Relaxed crystal structures

LiSr2GaGe2 (Fmmm), relaxed in r2SCAN:
{"group": "Fmmm", "cell": {"a": 8.879, "b": 8.903, "c": 15.354}, "sites": [["Li", "8i", 0, 0, 0.1642], ["Sr", "8f", 0.25, 0.25, 0.25], ["Sr", "8h", 0, 0.2463, 0], ["Ga", "8i", 0, 0, 0.3358], ["Ge", "16n", 0.2443, 0, 0.4181]]}

SrGe6 (Cmcm), relaxed in r2SCAN:
{"group": "Cmcm", "cell": {"a": 4.029, "b": 12.898, "c": 12.584}, "sites": [["Sr", "4c", 0, 0.329, 0.25], ["Ge", "8f", 0, 0.2428, 0.5588], ["Ge", "8f", 0, 0.5825, 0.3479], ["Ge", "8f", 0, 0.0175, 0.5962]]}

SrGa2Ge4 (Cmcm), relaxed in r2SCAN:
{"group": "Cmcm", "cell": {"a": 4.16, "b": 11.163, "c": 13.458}, "sites": [["Sr", "4c", 0, 0.2869, 0.25], ["Ge", "8f", 0, 0.245, 0.5531], ["Ga", "8f", 0, 0.5656, 0.343], ["Ge", "8f", 0, 0.0255, 0.5901]]}

Li8Sr2Ga9 (R-3m), relaxed in r2SCAN:
{"group": "R-3m", "cell": {"a": 9.414, "c": 13.581}, "sites": [["Sr", "6c", 0, 0, 0.3434], ["Li", "6c", 0, 0, 0.1047], ["Ga", "9d", 0.5, 0, 0.5], ["Li", "18f", 0.3076, 0, 0], ["Ga", "18h", 0.5003, 0.4997, 0.1578]]}

Li5Sr2Ga12 (R-3m), relaxed in r2SCAN:
{"group": "R-3m", "cell": {"a": 9.257, "c": 13.867}, "sites": [["Sr", "6c", 0, 0, 0.3421], ["Li", "6c", 0, 0, 0.099], ["Li", "9d", 0.5, 0, 0.5], ["Ga", "18f", 0.2804, 0, 0], ["Ga", "18h", 0.4991, 0.5009, 0.1472]]}

Li8Sr2Ga9 (R3m), relaxed in r2SCAN:
{"group": "R3m", "cell": {"a": 9.423, "c": 13.533}, "sites": [["Sr", "3a", 0, 0, 0.34], ["Sr", "3a", 0, 0, 0.6495], ["Li", "3a", 0, 0, 0.0762], ["Li", "3a", 0, 0, 0.8896], ["Li", "9b", 0.4938, 0.5062, 0.4918], ["Li", "9b", 0.5052, 0.4948, 0.8424], ["Ga", "18c", 0.281, -0.0004, -0.0057], ["Ga", "9b", 0.5012, 0.4988, 0.1437]]}

Li8Sr2Ga9 (R3), relaxed in r2SCAN:
{"group": "R3", "cell": {"a": 9.445, "c": 13.459}, "sites": [["Sr", "3a", 0, 0, 0.338], ["Sr", "3a", 0, 0, 0.6581], ["Li", "3a", 0, 0, 0.093], ["Li", "3a", 0, 0, 0.8944], ["Ga", "9b", 0.5028, -0.0029, 0.4984], ["Ga", "9b", 0.2913, 0.0017, -0.0043], ["Li", "9b", 0.7105, 0.0004, -0.0013], ["Ga", "9b", 0.4976, 0.4996, 0.1531], ["Li", "9b", 0.505, 0.5052, 0.8384]]}

Li17Sr2 (R-3m), relaxed in r2SCAN:
{"group": "R-3m", "cell": {"a": 10.464, "c": 15.099}, "sites": [["Sr", "6c", 0, 0, 0.3451], ["Li", "6c", 0, 0, 0.0967], ["Li", "9d", 0.5, 0, 0.5], ["Li", "18f", 0.2891, 0, 0], ["Li", "18h", 0.503, 0.497, 0.1503]]}

Li8Sr (Fm-3m), relaxed in r2SCAN:
{"group": "Fm-3m", "cell": {"a": 9.726}, "sites": [["Sr", "4a", 0, 0, 0], ["Li", "32f", 0.3566, 0.3566, 0.3566]]}

Li8SrGa (Fm-3m), relaxed in r2SCAN:
{"group": "Fm-3m", "cell": {"a": 10.087}, "sites": [["Sr", "4a", 0, 0, 0], ["Ga", "4b", 0.5, 0.5, 0.5], ["Li", "32f", 0.3535, 0.3535, 0.3535]]}

Li8Sr (P4/nnc), relaxed in r2SCAN:
{"group": "P4/nnc", "origin": 2, "cell": {"a": 6.991, "c": 9.361}, "sites": [["Li", "16k", 0.0386, 0.6778, 0.1078], ["Sr", "2a", 0.25, 0.25, 0.25]]}

Li17Sr2 (R-3m), relaxed in PBEsol:
{"group": "R-3m", "cell": {"a": 10.302, "c": 14.931}, "sites": [["Sr", "6c", 0, 0, 0.3446], ["Li", "6c", 0, 0, 0.0963], ["Li", "9d", 0.5, 0, 0.5], ["Li", "18f", 0.2897, 0, 0], ["Li", "18h", 0.5029, 0.4971, 0.1509]]}

Li14Sr2Ga3 (R32), relaxed in PBEsol:
{"group": "R32", "cell": {"a": 9.743, "c": 14.236}, "sites": [["Sr", "6c", 0, 0, 0.3442], ["Li", "6c", 0, 0, 0.0892], ["Li", "9e", 0.4913, 0, 0.5], ["Ga", "9d", 0.2972, 0, 0], ["Li", "9d", 0.7257, 0, 0], ["Li", "18f", 0.5134, 0.5053, 0.1506]]}

Li11Sr2Ga6 (R-3m), relaxed in r2SCAN:
{"group": "R-3m", "cell": {"a": 9.551, "c": 13.781}, "sites": [["Sr", "6c", 0, 0, 0.3454], ["Li", "6c", 0, 0, 0.0864], ["Li", "9d", 0.5, 0, 0.5], ["Ga", "18f", 0.2766, 0, 0], ["Li", "18h", 0.5046, 0.4954, 0.144]]}

Li15Sr2Ga2 (R-3m), relaxed in PBEsol:
{"group": "R-3m", "cell": {"a": 10.061, "c": 13.947}, "sites": [["Sr", "6c", 0, 0, 0.3413], ["Ga", "6c", 0, 0, 0.0986], ["Li", "9d", 0.5, 0, 0.5], ["Li", "18f", 0.2586, 0, 0], ["Li", "18h", 0.5108, 0.4892, 0.1436]]}

Li9Sr2Ga8 (R-3m), relaxed in r2SCAN:
{"group": "R-3m", "cell": {"a": 9.155, "c": 14.007}, "sites": [["Sr", "6c", 0, 0, 0.3456], ["Ga", "6c", 0, 0, 0.0949], ["Li", "9d", 0.5, 0, 0.5], ["Li", "18f", 0.2979, 0, 0], ["Ga", "18h", 0.5022, 0.4978, 0.1556]]}

Li17Sr2 (C2/m), relaxed in r2SCAN:
{"group": "C2/m", "cell": {"a": 14.721, "b": 5.947, "c": 11.662, "beta": 110.82}, "sites": [["Sr", "4i", 0.35, 0, 0.335], ["Li", "4i", 0.0963, 0, 0.0921], ["Li", "4i", 0.0888, 0, 0.8113], ["Li", "4i", 0.7791, 0, 0.454], ["Li", "4i", 0.4549, 0, 0.0913], ["Li", "4i", 0.314, 0, 0.8211], ["Li", "2c", 0, 0, 0.5], ["Li", "4e", 0.25, 0.25, 0], ["Li", "8j", 0.9096, 0.252, 0.6695]]}

Li17Sr2 (P6/mmm), relaxed in r2SCAN:
{"group": "P6/mmm", "cell": {"a": 10.337, "c": 5.204}, "sites": [["Sr", "2c", "1/3", "2/3", 0], ["Li", "2e", 0, 0, 0.2462], ["Li", "6j", 0.2986, 0, 0], ["Li", "3g", 0.5, 0, 0.5], ["Li", "6m", 0.1647, 0.3294, 0.5]]}
